Relaxed point defects in Ga2GeS (I-42d)

Each is one defect in a periodic cell, named by the atoms that it adds and removes. Nearby atoms may have rearranged, and its site needn't be the most stable one. Unless it was free, the lattice is the bulk crystal's, which may come from another functional.

One S vacancy (Ga24Ge12S11, charge -2), relaxed in r2SCAN+rVV10:
47
Lattice="2.7793 -8.3378 -5.6424 2.7793 8.3378 -5.6424 8.3378 -2.7793 5.6424" pbc="T T T"
Ge 5.589 -2.807 -8.544
Ge 5.526 2.786 -8.471
Ga 6.49 -1 -7.124
Ga 4.589 0.958 -7.095
Ga 4.192 -4.045 -7.037
Ge 8.101 -2.504 -5.762
Ge 2.983 2.505 -5.745
Ge 2.797 -8.321 -5.642
S 5.605 -5.474 -5.62
S 5.556 5.511 -5.629
Ge 3.037 -2.492 -5.547
Ge 8.094 2.488 -5.525
Ga 4.159 -6.857 -4.269
Ga 12.505 -4.221 -4.295
Ga 9.706 -1.341 -4.308
Ga 4.129 4.042 -4.254
Ga 7.024 -4.014 -4.187
Ga 4.585 -0.897 -4.243
Ga 6.57 0.884 -4.222
S 5.542 -8.289 -2.902
S 11.096 -2.8 -2.948
Ge 8.342 -5.5 -2.789
Ge 2.795 -0.044 -2.799
Ge 8.353 -0.034 -2.808
S 5.527 2.742 -2.774
S 11.11 2.77 -2.811
Ge 8.289 5.563 -2.806
S 5.562 -2.786 -2.707
Ga 9.749 -9.751 -1.437
Ga 6.885 -6.886 -1.413
Ga 4.181 -4.282 -1.374
Ga 9.803 -4.179 -1.388
Ga 1.401 -1.387 -1.385
Ga 7.013 -1.425 -1.352
Ga 9.829 1.241 -1.414
Ga 4.119 1.38 -1.368
Ga 6.785 4.289 -1.412
S 8.29 2.773 -0.062
S 8.42 -8.248 -0.044
Ge 5.57 -0.003 -0.014
S 8.278 -2.894 0.09
Ga 9.907 -6.791 1.397
Ga 6.74 -4.325 1.448
Ga 4.178 -1.376 1.396
Ga 9.786 -1.436 1.422
Ga 6.89 1.415 1.417
S 8.354 0.036 2.817

One S vacancy (Ga24Ge12S11, charge -1, atomic moments summing to 0.6 μB), loosely relaxed in r2SCAN+rVV10:
47
Lattice="2.7793 -8.3378 -5.6424 2.7793 8.3378 -5.6424 8.3378 -2.7793 5.6424" pbc="T T T"
Ge 5.565 -2.776 -8.549
Ga 6.564 -1.052 -7.091
Ga 4.521 1.03 -7.063
Ga 4.197 -4.042 -7.037
Ge 8.139 -2.54 -5.737
Ge 2.932 2.543 -5.713
S 5.614 -5.47 -5.633
S 5.562 5.503 -5.632
Ge 3.008 -2.523 -5.542
Ge 8.122 2.503 -5.528
Ga 4.19 -6.867 -4.29
Ga 12.507 -4.2 -4.319
Ga 9.716 -1.339 -4.308
Ga 4.56 -0.922 -4.282
Ga 7.021 -4.028 -4.178
Ga 6.591 0.927 -4.247
Ga 4.129 4.066 -4.25
S 5.546 -8.288 -2.889
S 11.102 -2.786 -2.935
Ge 2.782 -5.566 -2.838
Ge 8.344 -5.511 -2.788
Ge 8.326 -0.068 -2.805
Ge 2.793 -0.015 -2.788
S 11.101 2.745 -2.796
S 5.53 2.754 -2.792
Ge 8.299 5.569 -2.805
S 5.548 -2.793 -2.725
Ga 9.767 -9.743 -1.448
Ga 6.897 -6.891 -1.409
Ga 4.189 -4.286 -1.369
Ga 9.789 -4.182 -1.387
Ga 1.417 -1.427 -1.404
Ga 9.769 1.248 -1.409
Ga 4.143 1.399 -1.373
Ga 6.807 4.284 -1.42
Ga 6.981 -1.443 -1.348
S 8.284 2.785 -0.058
S 8.426 -8.264 -0.036
Ge 0.045 0.022 -0.025
Ge 5.563 -0.001 -0.012
S 8.274 -2.887 0.087
Ga 9.875 -6.826 1.404
Ga 4.178 -1.376 1.402
Ga 9.757 -1.435 1.421
Ga 6.889 1.417 1.413
Ga 6.749 -4.319 1.461
S 8.366 0.05 2.812

One Ge vacancy (Ga24Ge11S12, charge -4), loosely relaxed in r2SCAN+rVV10:
47
Lattice="2.7793 -8.3378 -5.6424 2.7793 8.3378 -5.6424 8.3378 -2.7793 5.6424" pbc="T T T"
Ge 5.55 -2.582 -8.635
S 8.41 -0.045 -8.351
Ga 4.151 -3.986 -7.235
Ga 7.001 -1.468 -7.069
Ga 4.154 1.452 -7.115
S 5.502 -5.447 -5.79
Ge 2.83 2.83 -5.655
Ge 8.342 -2.835 -5.603
S 11.104 -0.116 -5.58
S 5.526 -0.021 -5.632
Ga 3.738 -7.28 -4.78
Ga 13.038 -3.795 -4.747
Ga 6.925 -4.247 -4.256
Ga 4.001 -1.385 -4.204
Ga 9.67 -1.416 -4.172
Ga 6.96 1.377 -4.24
Ga 4.186 4.271 -4.247
Ge 2.844 -5.712 -2.996
S 11.075 2.715 -2.914
Ge 8.329 -5.603 -2.806
S 5.5 -2.793 -2.836
Ge 8.277 -0.031 -2.801
S 5.555 2.788 -2.829
S 11.033 -2.741 -2.733
Ge 2.637 -0.041 -2.699
Ga 4.11 -4.295 -1.469
Ga 9.73 1.352 -1.462
Ga 6.996 -7.041 -1.351
Ga 9.666 -4.129 -1.406
Ga 6.864 -1.342 -1.371
Ga 4.092 1.402 -1.423
Ga 7.01 4.201 -1.413
Ga 10.158 -10.187 -0.941
Ga 1.149 -1.012 -0.912
S 8.41 2.796 -0.073
Ge 5.563 -5.587 -0.038
Ge 11.034 -5.587 -0.031
S 8.285 -2.743 0.036
Ge 5.498 0.063 0.044
S 2.92 -2.761 0.078
Ga 7.001 1.464 1.341
Ga 9.692 -7.036 1.421
Ga 9.8 -1.313 1.446
Ga 6.858 -4.221 1.464
Ga 4.322 -1.387 1.596
S 8.364 0.111 2.694
Ge 5.759 -2.743 3.001

One Ge vacancy (Ga24Ge11S12, charge +2), relaxed in r2SCAN+rVV10:
47
Lattice="2.7793 -8.3378 -5.6424 2.7793 8.3378 -5.6424 8.3378 -2.7793 5.6424" pbc="T T T"
Ge 5.668 -2.823 -8.499
Ge 5.424 2.773 -8.395
Ga 4.141 -4.036 -7.068
Ga 6.915 -1.415 -7.008
Ga 4.112 1.273 -7.033
S 5.56 -5.497 -5.673
Ge 8.355 -2.78 -5.651
S 5.498 -0.047 -5.566
S 11.127 0.018 -5.607
Ge 2.79 2.737 -5.642
Ge 8.315 2.778 -5.63
S 5.512 5.569 -5.628
Ga 12.977 -4.339 -4.669
Ga 6.948 -4.095 -4.199
Ga 9.792 -1.508 -4.207
Ga 7.021 1.288 -4.249
Ga 4.227 4.063 -4.223
Ga 3.98 -1.377 -4.056
Ga 4.419 -6.599 -3.963
S 11.312 -2.883 -3.003
S 5.562 -8.328 -2.851
Ge 8.356 -5.511 -2.863
Ge 8.382 -0.118 -2.859
Ge 8.313 5.445 -2.867
S 5.507 -2.766 -2.786
S 5.6 2.673 -2.832
S 11.089 2.779 -2.782
Ge 2.523 -0.004 -2.592
Ga 9.369 -9.419 -1.74
Ga 9.802 -4.169 -1.498
Ga 9.74 1.269 -1.474
Ga 6.979 -6.868 -1.422
Ga 4.142 -4.18 -1.392
Ga 6.972 -1.389 -1.399
Ga 4.154 1.319 -1.415
Ga 6.907 4.132 -1.405
Ga 0.99 -1.27 -1.062
S 8.414 2.759 -0.112
Ge 11.106 -5.492 0.01
S 8.372 -2.788 -0.014
Ge 5.598 0.016 -0.023
Ga 4.225 -1.397 1.348
Ga 6.939 1.488 1.33
Ga 9.769 -6.87 1.427
Ga 6.994 -4.188 1.36
Ga 9.743 -1.399 1.435
S 8.314 0.084 2.825

One Ge vacancy (Ga24Ge11S12, charge -2), loosely relaxed in r2SCAN+rVV10:
47
Lattice="2.7793 -8.3378 -5.6424 2.7793 8.3378 -5.6424 8.3378 -2.7793 5.6424" pbc="T T T"
Ge 5.643 -2.792 -8.539
Ga 4.178 -4.034 -7.092
Ga 4.172 1.368 -7.089
Ga 6.955 -1.418 -7.047
S 5.597 -5.428 -5.667
Ge 8.367 -2.791 -5.655
Ge 8.347 2.701 -5.678
Ge 2.806 2.757 -5.658
S 5.608 5.502 -5.615
S 5.455 -0.068 -5.547
Ga 13.02 -4.317 -4.739
Ga 4.207 -7.007 -4.345
Ga 6.999 1.282 -4.269
Ga 4.262 4.119 -4.261
Ga 6.956 -4.102 -4.209
Ga 9.795 -1.479 -4.238
Ga 3.834 -1.414 -3.966
Ge 2.814 -5.637 -2.884
S 11.264 -2.853 -2.942
Ge 8.376 -0.106 -2.859
S 11.107 2.693 -2.913
S 5.621 -8.363 -2.817
Ge 8.345 -5.519 -2.841
S 5.49 -2.769 -2.777
S 5.589 2.681 -2.83
Ge 2.343 -0.033 -2.456
Ga 9.925 -9.802 -1.483
Ga 9.781 -4.153 -1.468
Ga 9.781 1.305 -1.52
Ga 6.967 4.184 -1.463
Ga 7.004 -6.971 -1.431
Ga 4.123 -4.258 -1.383
Ga 6.953 -1.373 -1.393
Ga 4.08 1.339 -1.427
Ga 0.6 -0.037 -0.518
S 8.395 -8.434 -0.058
S 8.394 2.759 -0.11
Ge 11.069 -5.552 0.016
S 8.338 -2.795 -0.006
Ge 5.538 0.018 -0.02
Ga 6.915 1.475 1.324
Ga 9.712 -7.011 1.4
Ga 6.922 -4.273 1.407
Ga 4.235 -1.474 1.381
Ga 9.78 -1.369 1.452
S 8.328 0.142 2.73
Ge 5.628 -2.798 2.809

One Ge vacancy (Ga24Ge11S12, charge -3, atomic moments summing to 0.5 μB), loosely relaxed in r2SCAN+rVV10:
47
Lattice="2.7793 -8.3378 -5.6424 2.7793 8.3378 -5.6424 8.3378 -2.7793 5.6424" pbc="T T T"
Ge 5.555 -2.538 -8.645
S 8.407 -0.043 -8.369
Ga 4.116 -3.936 -7.259
Ga 6.991 -1.44 -7.062
Ga 4.148 1.429 -7.119
S 5.5 -5.402 -5.825
Ge 2.834 2.817 -5.651
Ge 8.328 -2.836 -5.619
S 11.083 -0.104 -5.556
S 5.505 -0.022 -5.613
Ga 3.828 -7.18 -4.85
Ga 13.053 -3.944 -4.923
Ga 6.915 -4.228 -4.251
Ga 3.983 -1.39 -4.173
Ga 9.648 -1.442 -4.16
Ga 6.951 1.374 -4.247
Ga 4.177 4.27 -4.245
Ge 2.848 -5.744 -3.003
S 11.1 2.694 -2.896
Ge 8.326 -5.584 -2.81
S 5.496 -2.792 -2.828
Ge 8.263 -0.036 -2.808
S 5.548 2.798 -2.84
S 11.03 -2.747 -2.741
Ge 2.612 -0.032 -2.672
Ga 4.142 -4.323 -1.49
Ga 9.743 1.319 -1.48
Ga 6.989 -7.026 -1.376
Ga 9.658 -4.114 -1.404
Ga 6.87 -1.35 -1.364
Ga 4.099 1.409 -1.421
Ga 7.004 4.204 -1.419
Ga 9.979 -10.133 -0.833
Ga 1.262 -1.075 -0.836
S 8.409 2.77 -0.093
Ge 5.575 -5.591 -0.023
Ge 11.023 -5.566 -0.026
Ge 5.512 0.072 0.037
S 2.946 -2.77 0.1
S 8.287 -2.737 0.05
Ga 9.715 -7.034 1.427
Ga 6.997 1.459 1.365
Ga 6.897 -4.231 1.473
Ga 9.791 -1.313 1.455
Ga 4.345 -1.368 1.597
S 8.358 0.099 2.734
Ge 5.774 -2.75 2.996

One Ge vacancy (Ga24Ge11S12, charge +1, atomic moments summing to 0.6 μB), loosely relaxed in r2SCAN+rVV10:
47
Lattice="2.7793 -8.3378 -5.6424 2.7793 8.3378 -5.6424 8.3378 -2.7793 5.6424" pbc="T T T"
Ge 5.675 -2.756 -8.475
S 8.333 -0.01 -8.471
Ge 5.476 2.705 -8.452
Ga 4.162 -4.015 -7.058
Ga 6.972 -1.386 -6.996
Ga 4.1 1.341 -7.024
S 5.503 -5.499 -5.672
Ge 8.332 -2.793 -5.601
S 5.495 -0.02 -5.552
S 11.099 -0.005 -5.609
Ge 2.799 2.799 -5.612
Ge 8.329 2.77 -5.635
S 5.58 5.558 -5.617
Ga 3.983 -7.109 -4.379
Ga 6.903 -4.159 -4.221
Ga 6.999 1.324 -4.233
Ga 4.239 4.112 -4.188
Ga 9.759 -1.512 -4.148
Ga 3.997 -1.375 -4.08
S 11.215 -2.836 -2.851
Ge 8.352 5.455 -2.852
Ge 8.339 -5.5 -2.834
S 5.517 -2.762 -2.793
Ge 8.359 -0.077 -2.839
S 5.602 2.716 -2.799
S 11.111 2.757 -2.824
Ge 2.585 0.016 -2.608
Ga 9.399 -9.421 -1.709
Ga 6.938 -6.901 -1.461
Ga 4.173 -4.237 -1.454
Ga 9.761 -4.136 -1.453
Ga 9.738 1.301 -1.463
Ga 6.943 -1.361 -1.393
Ga 4.125 1.391 -1.357
Ga 6.929 4.182 -1.376
Ga 1.119 -1.305 -1.106
S 8.457 2.815 -0.085
Ge 11.084 -5.496 0.014
S 8.354 -2.751 0.012
Ge 5.591 0.059 0.002
Ga 10.473 3.937 0.796
Ga 9.777 -6.926 1.423
Ga 7 -4.201 1.361
Ga 4.236 -1.354 1.409
Ga 9.762 -1.378 1.447
Ga 6.954 1.526 1.357
S 8.33 0.098 2.837

One Ge vacancy (Ga24Ge11S12, charge -1, atomic moments summing to 0.6 μB), loosely relaxed in r2SCAN+rVV10:
47
Lattice="2.7793 -8.3378 -5.6424 2.7793 8.3378 -5.6424 8.3378 -2.7793 5.6424" pbc="T T T"
Ge 5.66 -2.764 -8.55
Ga 4.172 -4.024 -7.104
Ga 4.198 1.359 -7.082
Ga 6.949 -1.407 -7.029
S 5.596 -5.424 -5.676
Ge 8.356 -2.803 -5.653
Ge 8.349 2.7 -5.677
Ge 2.805 2.757 -5.674
S 5.452 -0.072 -5.536
Ga 12.867 -4.213 -4.648
Ga 4.239 -7.019 -4.332
Ga 9.78 -1.464 -4.259
Ga 6.995 1.289 -4.272
Ga 4.253 4.136 -4.299
Ga 6.947 -4.106 -4.206
Ga 3.844 -1.435 -3.965
S 11.26 -2.851 -2.961
Ge 2.823 -5.642 -2.886
Ge 8.373 -0.096 -2.861
S 5.575 2.697 -2.856
S 5.629 -8.371 -2.798
Ge 8.343 -5.52 -2.841
S 5.502 -2.77 -2.775
Ge 2.379 -0.002 -2.478
Ga 9.838 -9.86 -1.491
Ga 9.768 -4.158 -1.464
Ga 9.783 1.313 -1.525
Ga 6.936 4.161 -1.463
Ga 7.01 -6.975 -1.433
Ga 4.137 -4.254 -1.396
Ga 6.963 -1.37 -1.394
Ga 4.096 1.363 -1.418
Ga 0.68 -0.097 -0.513
S 8.385 2.76 -0.112
S 8.41 -8.442 -0.049
Ge 11.068 -5.551 0.008
S 2.835 -2.809 0.019
S 8.344 -2.792 0.002
Ge 5.557 0.03 -0.026
Ga 9.732 -7.008 1.403
Ga 6.948 -4.294 1.397
Ga 4.246 -1.442 1.376
Ga 9.78 -1.367 1.437
Ga 6.923 1.459 1.352
S 8.344 -5.642 2.741
Ge 5.596 -2.853 2.778
S 8.337 0.093 2.778

One Ga vacancy (Ga23Ge12S12, charge -3), loosely relaxed in r2SCAN+rVV10:
47
Lattice="2.7793 -8.3378 -5.6424 2.7793 8.3378 -5.6424 8.3378 -2.7793 5.6424" pbc="T T T"
Ge 5.532 -2.727 -8.508
S 8.299 -0.034 -8.42
Ga 4.238 1.508 -7.177
Ga 4.19 -4.11 -7.075
Ga 6.979 -1.441 -7.067
S 5.532 -5.524 -5.731
Ge 2.827 2.789 -5.679
Ge 8.323 -2.815 -5.627
S 5.55 -0.014 -5.638
S 11.087 -0.036 -5.639
Ge 3.062 -7.898 -5.238
Ga 6.932 -4.249 -4.294
Ga 12.64 -4.013 -4.333
Ga 6.978 1.386 -4.259
Ga 4.148 4.234 -4.259
Ga 4.102 -1.39 -4.233
Ga 9.677 -1.401 -4.236
Ge 3.002 -5.924 -3.194
S 5.535 -2.812 -2.862
Ge 8.294 -5.601 -2.813
S 11.063 -2.78 -2.809
Ge 2.736 -0.041 -2.757
Ge 8.309 -0.012 -2.814
S 5.552 2.793 -2.842
S 11.08 2.786 -2.825
Ga 4.009 -4.34 -1.568
Ga 6.892 -7.021 -1.426
Ga 9.698 -4.223 -1.409
Ga 6.88 -1.367 -1.416
Ga 4.114 1.419 -1.4
Ga 9.727 1.361 -1.423
Ga 6.959 4.195 -1.409
Ga 9.837 -9.874 -1.268
Ga 1.262 -1.233 -1.182
Ge 5.519 -5.549 -0.074
Ge 11.077 -5.596 0.017
S 2.83 -2.752 0.04
S 8.317 -2.769 -0.004
Ge 5.51 0.019 0.011
S 8.358 2.791 -0.004
Ga 6.88 -4.201 1.393
Ga 9.807 -1.384 1.416
Ga 6.93 1.391 1.406
Ga 9.797 -7.051 1.517
Ga 4.192 -1.354 1.529
S 8.347 0.003 2.789
Ge 5.621 -2.777 2.87

One Ga vacancy (Ga23Ge12S12, charge -2, atomic moments summing to 0.6 μB), loosely relaxed in r2SCAN+rVV10:
47
Lattice="2.7793 -8.3378 -5.6424 2.7793 8.3378 -5.6424 8.3378 -2.7793 5.6424" pbc="T T T"
Ge 5.622 2.382 -8.799
Ge 5.537 -2.732 -8.502
S 8.303 -0.049 -8.431
Ga 4.199 -4.126 -7.081
Ga 6.986 -1.449 -7.07
Ga 4.178 1.401 -7.118
S 5.534 -5.537 -5.74
Ge 2.821 2.794 -5.673
Ge 8.323 -2.819 -5.629
S 5.541 -0.035 -5.627
S 11.053 -0.031 -5.633
Ge 2.974 -7.862 -5.215
Ga 6.936 -4.26 -4.311
Ga 12.602 -4.012 -4.265
Ga 4.148 4.232 -4.264
Ga 4.084 -1.414 -4.227
Ga 9.64 -1.399 -4.218
Ga 6.959 1.384 -4.25
S 5.541 -2.82 -2.87
Ge 8.286 -5.61 -2.826
S 11.023 -2.801 -2.79
Ge 2.771 0.009 -2.783
Ge 8.306 0.01 -2.802
S 5.564 2.818 -2.848
Ga 4.134 -4.41 -1.627
Ga 6.891 -7.031 -1.448
Ga 9.667 -4.244 -1.403
Ga 6.891 -1.367 -1.41
Ga 4.148 1.439 -1.409
Ga 9.747 1.38 -1.428
Ga 6.976 4.215 -1.411
Ga 9.806 -9.805 -1.288
Ga 1.395 -1.149 -1.141
Ge 5.554 -5.585 -0.045
Ge 11.084 -5.602 -0.005
S 2.828 -2.79 -0.014
S 8.32 -2.773 -0.002
Ge 5.526 0.029 0.001
S 8.382 2.814 -0.005
Ga 6.911 -4.202 1.41
Ga 9.786 -1.373 1.408
Ga 6.939 1.407 1.396
Ga 9.765 -7.032 1.452
Ga 4.204 -1.355 1.498
S 8.343 0.015 2.789
S 8.364 -5.518 2.878
Ge 5.636 -2.771 2.856

One interstitial S atom (Ga24Ge12S13, charge -2), loosely relaxed in r2SCAN+rVV10:
49
Lattice="2.7793 -8.3378 -5.6424 2.7793 8.3378 -5.6424 8.3378 -2.7793 5.6424" pbc="T T T"
Ge 5.561 -0.1 -11.197
Ge 5.581 2.744 -8.468
Ge 5.559 -2.867 -8.342
Ga 6.985 -1.425 -7.055
Ga 4.176 1.434 -7.025
Ga 4.276 -4.11 -6.702
Ge 8.394 -2.787 -5.654
S 5.585 0.004 -5.622
S 11.156 0.003 -5.586
Ge 2.778 2.781 -5.619
Ge 2.868 -2.684 -5.479
S 5.665 -5.508 -5.441
Ga 4.17 -6.985 -4.222
Ga 9.718 -1.382 -4.222
Ga 7.01 1.397 -4.248
Ga 4.135 4.193 -4.246
Ga 12.566 -4.26 -4.138
Ga 7.12 -4.148 -4.097
Ga 4.19 -1.278 -4.106
Ge 2.578 0.062 -2.958
Ge 8.5 -5.735 -2.928
S 5.567 2.848 -2.886
S 5.59 -8.337 -2.806
S 5.59 -2.768 -2.824
S 11.155 -2.804 -2.818
Ge 8.352 0.013 -2.816
Ga 3.775 1.656 -1.68
Ga 7.045 4.349 -1.556
Ga 9.891 -4.426 -1.511
Ga 7.02 -6.932 -1.443
Ga 4.209 -4.222 -1.441
Ga 1.402 -1.367 -1.392
Ga 9.749 1.37 -1.413
Ga 9.89 -9.712 -1.323
Ga 6.954 -1.234 -1.322
Ge 5.107 0.148 -0.531
S 8.392 -3.135 -0.349
S 8.351 2.876 -0.13
Ge 5.605 -5.575 -0.025
S 2.808 -2.803 -0.025
Ga 6.629 1.456 0.821
S 7.519 -0.633 0.882
Ga 9.561 -1.428 1.224
Ga 7.013 -4.152 1.304
Ga 4.308 -1.27 1.255
Ga 9.798 -6.927 1.441
Ge 5.738 -2.623 2.706
S 8.343 -5.558 2.82
S 8.614 0.038 3.404

One interstitial S atom (Ga24Ge12S13, charge -1, atomic moments summing to 0.6 μB), loosely relaxed in r2SCAN+rVV10:
49
Lattice="2.7793 -8.3378 -5.6424 2.7793 8.3378 -5.6424 8.3378 -2.7793 5.6424" pbc="T T T"
Ge 5.544 -0.105 -11.203
Ge 5.563 2.733 -8.452
Ge 5.557 -2.848 -8.364
Ga 6.97 -1.418 -7.055
Ga 4.145 1.423 -7.015
Ga 4.324 -4.134 -6.732
Ge 8.38 -2.774 -5.66
S 5.578 5.515 -5.655
S 5.576 0.011 -5.624
Ge 2.878 -2.73 -5.509
S 5.685 -5.549 -5.449
Ga 9.726 -1.372 -4.251
Ga 7.01 1.39 -4.264
Ga 4.127 4.206 -4.254
Ga 4.144 -7.007 -4.21
Ga 12.534 -4.252 -4.142
Ga 7.093 -4.131 -4.116
Ga 4.172 -1.294 -4.134
Ge 8.443 -5.707 -2.922
S 5.575 -2.803 -2.851
Ge 2.665 0.076 -2.867
S 5.593 2.873 -2.888
S 5.583 -8.349 -2.817
S 11.133 -2.801 -2.823
Ge 8.365 0.018 -2.84
Ga 3.934 1.701 -1.631
Ga 9.886 -4.419 -1.51
Ga 7.05 4.379 -1.542
Ga 7.006 -6.953 -1.441
Ga 4.208 -4.244 -1.438
Ga 1.409 -1.366 -1.372
Ga 7.069 -1.377 -1.391
Ga 9.74 1.386 -1.423
Ga 9.878 -9.723 -1.332
Ge 5.14 -0.072 -0.578
S 8.447 -3.089 -0.256
S 8.329 2.884 -0.15
S 8.39 -8.336 0.031
Ge 5.615 -5.575 -0.02
Ge 11.091 0.017 0.031
S 7.449 -0.534 0.805
Ga 6.573 1.531 0.802
Ga 7.01 -4.151 1.317
Ga 4.252 -1.313 1.292
Ga 9.8 -6.939 1.442
Ga 9.568 -1.251 1.434
Ge 5.731 -2.623 2.706
S 8.366 -5.544 2.812
S 8.582 0.063 3.365

One interstitial Ge atom (Ga24Ge13S12, charge +2), relaxed in r2SCAN+rVV10:
49
Lattice="2.7793 -8.3378 -5.6424 2.7793 8.3378 -5.6424 8.3378 -2.7793 5.6424" pbc="T T T"
Ge 5.494 -2.802 -8.513
Ga 6.903 -1.236 -7.362
Ga 3.962 1.515 -7.285
Ga 4.16 -4.151 -7.036
S 5.932 0.622 -6.245
S 5.568 -5.554 -5.663
Ge 2.815 -2.723 -5.658
S 5.543 5.548 -5.652
Ge 8.137 -2.628 -5.618
Ge 6.377 -0.901 -4.547
Ga 4.117 -6.901 -4.286
Ga 12.486 -4.167 -4.287
Ga 9.75 -1.378 -4.328
Ga 4.077 4.212 -4.332
Ga 6.963 -4.249 -4.168
Ga 4.121 -1.645 -3.956
Ga 7.165 1.701 -4.033
S 5.623 -8.266 -2.96
Ge 2.694 -5.513 -2.94
S 11.029 -2.812 -2.915
Ge 8.394 -5.594 -2.797
Ge 8.314 -0.17 -2.808
Ge 2.767 -0.056 -2.793
S 5.455 2.807 -2.823
S 11.043 2.783 -2.841
Ge 8.287 5.616 -2.812
S 5.514 -3.065 -2.587
Ga 6.787 4.297 -1.471
Ga 9.736 -9.746 -1.42
Ga 6.967 -6.953 -1.431
Ga 9.733 -4.174 -1.398
Ga 1.327 -1.411 -1.401
Ga 4.138 1.314 -1.387
Ga 9.588 1.47 -1.398
Ga 4.024 -4.398 -1.285
Ga 6.891 -1.513 -1.339
Ge 11.022 0.021 -0.072
S 8.355 -8.32 -0.023
Ge 5.694 -5.51 0.005
S 8.378 -2.773 0.038
Ge 5.595 0.003 -0.026
S 8.195 2.861 -0.044
Ga 9.716 -6.848 1.343
Ga 4.207 -1.377 1.344
Ga 6.934 -4.082 1.439
Ga 9.801 -1.402 1.415
Ga 6.942 1.357 1.419
S 8.372 -0.019 2.812
Ge 8.324 -2.778 5.63

One interstitial Ge atom (Ga24Ge13S12, charge +4), loosely relaxed in r2SCAN+rVV10:
49
Lattice="2.7793 -8.3378 -5.6424 2.7793 8.3378 -5.6424 8.3378 -2.7793 5.6424" pbc="T T T"
Ge 5.595 -2.736 -8.565
Ga 4.223 1.651 -7.37
Ga 7.008 -1.375 -7.185
Ga 4.316 -4.065 -7.056
S 5.638 0.233 -5.94
S 5.646 -5.491 -5.66
Ge 8.301 -2.73 -5.704
Ge 8.384 2.627 -5.554
Ge 2.765 2.654 -5.612
S 5.61 5.49 -5.607
Ge 3.44 -0.202 -5.245
Ga 12.588 -4.165 -4.358
Ga 4.224 -6.879 -4.31
Ga 9.684 -1.352 -4.34
Ga 7.031 -4.083 -4.205
Ga 6.947 1.334 -4.161
Ga 4.173 4.099 -4.233
Ga 3.564 -2.218 -3.378
Ge 2.906 -5.275 -3.044
S 11.165 -2.678 -3.018
S 5.595 -8.238 -2.867
Ge 8.415 -5.498 -2.783
Ge 8.293 -0.122 -2.838
Ge 2.752 0.146 -2.786
S 11.046 2.712 -2.793
S 5.591 2.787 -2.834
S 5.634 -2.863 -2.597
Ga 9.789 -9.757 -1.467
Ga 9.718 -3.896 -1.503
Ga 7.001 -6.905 -1.417
Ga 1.408 -1.58 -1.408
Ga 9.622 1.261 -1.419
Ga 4.301 1.431 -1.367
Ga 6.944 4.227 -1.407
Ga 4.255 -4.312 -1.253
Ga 6.951 -1.338 -1.311
S 8.352 -8.372 -0.073
Ge 0.137 0.038 -0.094
S 8.364 2.8 -0.059
Ge 11.089 -5.545 -0.02
S 8.298 -2.777 0.085
Ge 5.588 0.044 0.077
Ga 9.534 -6.888 1.308
Ga 6.832 -4.177 1.449
Ga 4.193 -1.349 1.435
Ga 6.967 1.501 1.402
Ga 9.538 -1.309 1.508
Ge 5.544 -2.741 2.839
S 8.32 0.142 2.884

One interstitial Ge atom (Ga24Ge13S12, charge -2), loosely relaxed in r2SCAN+rVV10:
49
Lattice="2.7793 -8.3378 -5.6424 2.7793 8.3378 -5.6424 8.3378 -2.7793 5.6424" pbc="T T T"
Ge 5.446 -2.749 -8.468
Ge 5.513 2.757 -8.468
Ga 7.324 -1.816 -7.407
Ga 4.188 1.277 -7.108
Ga 4.117 -4.137 -7.017
S 7.364 -0.239 -5.87
S 5.511 -5.574 -5.663
S 11.003 0.03 -5.668
Ge 2.856 2.721 -5.714
S 5.483 5.568 -5.674
Ge 8.485 -3.015 -5.642
Ge 13.751 -2.748 -5.617
Ge 8.285 2.873 -5.534
Ge 5.273 0.267 -5.249
Ga 4.09 -6.955 -4.271
Ga 9.342 -1.201 -4.344
Ga 4.003 4.204 -4.259
Ga 6.96 -4.234 -4.249
Ga 4.108 -1.487 -4.166
Ga 12.418 -4.051 -4.108
Ga 6.733 1.706 -4.012
S 5.625 -8.394 -3.131
Ge 8.263 -5.618 -2.773
S 5.556 -2.832 -2.812
S 10.957 -2.708 -2.822
Ge 2.71 -0.071 -2.779
Ge 8.249 0.238 -2.778
S 5.404 3.036 -2.601
Ga 6.996 -1.339 -1.48
Ga 9.635 -9.713 -1.42
Ga 6.751 -6.927 -1.377
Ga 4.136 -4.222 -1.4
Ga 9.72 -4.215 -1.437
Ga 1.265 -1.323 -1.357
Ga 4.14 1.349 -1.439
Ga 9.786 1.339 -1.343
Ga 7.161 4.085 -1.31
Ge 5.598 -0.011 -0.082
Ge 11.042 -5.584 0.034
S 8.373 -2.74 -0.042
S 8.444 2.685 0.104
Ga 4.245 -1.436 1.253
Ga 9.69 -6.991 1.394
Ga 6.971 -4.08 1.376
Ga 9.811 -1.382 1.405
Ga 6.871 1.365 1.427
S 8.315 -5.541 2.814
Ge 5.54 -2.774 2.792
S 8.32 -0.012 2.814
